Relaxed surfaces of ZrTe (Pnma)

Miller indices refer to the conventional cell with roughly a = 7.4 Å, b = 3.8 Å, c = 6.9 Å. A slab's termination, or an adsorbate's site, needn't be the most stable one. Unless it was free, the lattice is the bulk crystal's, which may come from another functional.

A (101) slab (12 Te and 12 Zr atoms), relaxed in r2SCAN:
24
Lattice="3.8125 0 0 0 10.2091 0 0 0 28.9237" pbc="T T F"
Te 0.953 0.561 7.49
Te 0.953 6.351 8.078
Zr 2.859 8.717 8.425
Zr 0.953 3.454 8.548
Zr 2.859 5.378 10.182
Zr 0.953 0.194 10.372
Te 2.859 2.507 10.523
Te 2.859 8.311 11.237
Te 0.953 5.352 12.561
Te 0.953 0.986 13.379
Zr 2.859 3.292 13.483
Zr 0.953 8.314 13.53
Zr 2.859 0.005 15.394
Zr 0.953 5.027 15.441
Te 2.859 7.333 15.545
Te 2.859 2.967 16.363
Te 0.953 0.008 17.686
Te 0.953 5.812 18.4
Zr 2.859 8.125 18.552
Zr 0.953 2.941 18.742
Zr 2.859 4.865 20.375
Zr 0.953 9.811 20.498
Te 2.859 1.968 20.846
Te 2.859 7.758 21.434

A (011) slab (16 Te and 16 Zr atoms), relaxed in r2SCAN:
32
Lattice="7.4383 0 0 0 7.9644 0 0 0 27.2188" pbc="T T F"
Te 5.269 2.8 7.394
Te 5.889 6.782 7.394
Zr 7.305 1.255 8.655
Zr 3.852 5.237 8.655
Zr 3.917 0.4 8.895
Zr 7.24 4.382 8.895
Te 2.16 2.785 9.491
Te 1.56 6.768 9.491
Te 5.888 0.543 10.976
Te 5.269 4.525 10.976
Zr 0.094 2.921 11.7
Zr 3.625 6.903 11.7
Zr 3.769 2.159 12.151
Zr 7.388 6.141 12.151
Te 1.55 0.55 13.006
Te 2.169 4.533 13.006
Te 5.888 2.435 14.213
Te 5.269 6.417 14.213
Zr 3.669 0.827 15.068
Zr 0.05 4.809 15.068
Zr 7.344 0.065 15.519
Zr 3.813 4.047 15.519
Te 1.55 2.442 16.243
Te 2.169 6.425 16.243
Te 5.279 0.2 17.728
Te 5.879 4.182 17.728
Zr 3.521 2.585 18.324
Zr 0.198 6.567 18.324
Zr 0.133 1.73 18.564
Zr 3.586 5.713 18.564
Te 2.169 0.185 19.824
Te 1.55 4.167 19.824

A (111) slab (16 Te and 16 Zr atoms), relaxed in r2SCAN:
32
Lattice="7.9644 0 0 1.825 8.1568 0 0 0 26.8751" pbc="T T F"
Zr 3.428 4.404 8.008
Te 3.396 1.645 8.347
Te 7.372 2.254 8.544
Te 9.069 5.73 8.761
Te 5.294 6.207 9.027
Zr 2.797 8.025 9.016
Zr 7.591 8.09 9.237
Zr 4.989 3.409 10.234
Zr 1.748 3.187 10.415
Te 1.601 0.46 11.64
Zr 9.007 6.756 11.678
Te 5.559 0.993 11.867
Te 7.386 4.313 11.979
Zr 5.777 6.706 12.099
Te 3.404 4.861 12.242
Zr 3.19 2.124 13.285
Zr 7.928 1.827 13.591
Te 9.539 7.247 14.633
Zr 7.166 5.402 14.777
Te 5.557 7.794 14.896
Te 5.559 2.958 15.008
Te 1.553 3.491 15.235
Zr 3.936 5.352 15.197
Zr 1.406 0.764 16.461
Zr 6.129 0.542 16.641
Zr 5.352 4.018 17.638
Te 7.65 5.9 17.848
Zr 2.182 4.082 17.859
Te 3.874 6.378 18.114
Te 3.746 1.696 18.331
Te 7.722 2.306 18.528
Zr 9.515 7.704 18.867

A (211) slab (20 Te and 20 Zr atoms), relaxed in r2SCAN:
40
Lattice="7.9644 0 0 3.65 10.0073 0 0 0 26.2327" pbc="T T F"
Te 6.799 9.364 7.444
Te 10.701 9.648 7.691
Te 7.075 3.614 8.11
Zr 4.787 1.566 8.251
Te 3.046 3.891 8.377
Zr 10.366 6.741 8.377
Zr 1.348 1.408 8.465
Zr 7.318 6.504 8.461
Te 4.889 7.135 9.929
Zr 8.756 4.647 10.403
Zr 6.518 9.58 10.409
Zr 5.465 4.288 10.588
Te 8.867 7.61 10.565
Zr 11.239 9.415 10.71
Te 5.229 1.354 10.945
Te 1.23 1.796 11.278
Te 3.103 4.84 12.46
Te 7.065 5.278 12.829
Zr 4.669 7.297 12.841
Zr 6.85 2.382 12.998
Zr 3.604 1.958 13.235
Zr 9.435 7.05 13.391
Te 7.039 9.069 13.404
Te 11 9.507 13.773
Te 1.259 2.544 14.955
Te 5.225 2.986 15.288
Zr 2.865 4.933 15.523
Zr 4.989 0.052 15.645
Te 5.237 6.737 15.668
Zr 7.586 4.767 15.824
Zr 5.348 9.7 15.83
Te 9.215 7.212 16.304
Zr 1.141 2.932 17.768
Zr 6.786 7.843 17.772
Te 7.408 0.449 17.856
Zr 3.737 7.606 17.856
Zr 5.666 2.774 17.981
Te 3.378 0.726 18.123
Te 3.403 4.699 18.542
Te 7.305 4.983 18.789
